Relaxed surfaces of Tc2Ge2GaAl (P4mm)

Miller indices refer to the conventional cell with roughly a = 3.3 Å, c = 8.0 Å. A slab's termination, or an adsorbate's site, needn't be the most stable one. Unless it was free, the lattice is the bulk crystal's, which may come from another functional.

A (001) slab (2 Al, 2 Ga, 4 Ge and 4 Tc atoms), relaxed in r2SCAN with the first 4 atoms held:
12
Lattice="3.2304 0 0 0 3.2304 0 0 0 29.3411" pbc="T T F"
Tc 0 0 12.668
Ge 1.615 1.615 13.945
Ga 0 0 15.396
Tc 1.615 1.615 16.787
Ga 0 0 7.265
Tc 1.615 1.615 8.641
Ge 0 0 9.913
Al 1.615 1.615 11.311
Ge 0 0 18.07
Al 1.615 1.615 19.471
Tc 0 0 20.784
Ge 1.615 1.615 22.067

A (110) slab (5 Al, 5 Ga, 10 Ge and 10 Tc atoms), relaxed in r2SCAN:
30
Lattice="4.5684 0 0 0 8.1761 0 0 0 23.5769" pbc="T T F"
Ge 0 1.221 7.176
Ga 2.284 2.686 7.191
Ge 2.284 5.374 7.189
Tc 0 4.063 7.325
Al 0 6.748 7.269
Tc 2.284 8.118 7.327
Ge 2.284 1.232 9.497
Ga 0 2.674 9.479
Tc 2.284 4.082 9.513
Ge 0 5.338 9.513
Al 2.284 6.767 9.498
Tc 0 8.146 9.522
Ge 0 1.247 11.788
Ga 2.284 2.676 11.788
Tc 0 4.058 11.788
Ge 2.284 5.351 11.788
Al 0 6.765 11.788
Tc 2.284 8.125 11.788
Ge 2.284 1.232 14.08
Ga 0 2.674 14.098
Tc 2.284 4.082 14.064
Ge 0 5.338 14.063
Al 2.284 6.767 14.079
Tc 0 8.146 14.055
Tc 2.284 8.118 16.249
Tc 0 4.063 16.252
Al 0 6.748 16.308
Ge 0 1.221 16.401
Ga 2.284 2.686 16.386
Ge 2.284 5.374 16.388

A (103) slab (5 Al, 5 Ga, 10 Ge and 10 Tc atoms), relaxed in r2SCAN with the first 6 atoms held:
30
Lattice="3.2304 0 0 0 12.6794 0 0 0 22.8615" pbc="T T F"
Ge 0 0.979 11.408
Ge 1.615 7.3 11.386
Al 1.615 3.128 11.45
Tc 0 5.242 11.452
Ga 0 9.47 11.454
Tc 1.615 11.602 11.475
Ga 0 1.863 7.226
Ge 1.615 12.154 7.227
Ge 0 5.841 7.255
Al 1.615 8.161 7.278
Tc 1.615 3.92 7.434
Tc 0 10.224 7.417
Tc 1.615 1.397 9.338
Tc 0 7.701 9.338
Ge 1.615 9.793 9.345
Ge 0 3.466 9.37
Al 1.615 5.617 9.381
Ga 0 11.975 9.381
Al 1.615 0.656 13.523
Tc 0 2.787 13.543
Ge 1.615 4.819 13.501
Ga 0 7.003 13.497
Ge 0 11.193 13.518
Tc 1.615 9.144 13.557
Tc 1.615 6.58 15.449
Tc 0 0.251 15.468
Ge 1.615 2.256 15.597
Ge 0 8.611 15.598
Ga 0 4.563 15.703
Al 1.615 10.904 15.653

A (102) slab (5 Al, 5 Ga, 10 Ge and 10 Tc atoms), relaxed in r2SCAN with the first 12 atoms held:
30
Lattice="3.2304 0 0 0 10.4207 0 0 0 26.7248" pbc="T T F"
Ge 1.615 6.379 11.004
Tc 0 4.376 11.48
Al 1.615 2.304 11.901
Ge 0 0.189 12.289
Tc 1.615 8.609 12.766
Ga 0 6.516 13.171
Ge 1.615 4.376 13.539
Tc 0 2.373 14.014
Al 1.615 0.301 14.436
Ge 0 8.607 14.824
Tc 1.615 6.606 15.301
Ga 0 4.513 15.706
Ge 0 4.262 7.329
Tc 1.615 2.324 7.811
Ga 0 0.294 8.017
Ge 1.615 8.241 8.488
Tc 0 6.377 8.981
Al 1.615 4.349 9.38
Ge 0 2.247 9.791
Tc 1.615 0.188 10.181
Ga 0 8.541 10.618
Ge 1.615 2.355 16.107
Tc 0 0.381 16.561
Al 1.615 8.701 16.967
Ge 0 6.578 17.387
Tc 1.615 4.611 17.757
Ga 0 2.625 18.286
Ge 1.615 0.308 18.661
Tc 0 8.744 18.959
Al 1.615 6.8 19.41
